Relaxed crystal structures

Mg3PON3 (Pmn21), relaxed in r2SCAN+rVV10:
{"group": "Pmn2_1", "cell": {"a": 6.416, "b": 5.631, "c": 4.896}, "sites": [["Mg", "4b", 0.243, 0.3284, 0.986], ["Mg", "2a", 0.5, 0.8498, 0.9855], ["P", "2a", 0, 0.8238, -0.0081], ["N", "4b", 0.2134, 0.685, 0.9085], ["N", "2a", 0, 0.1031, 0.911], ["O", "2a", 0.5, 0.1815, 0.8333]]}
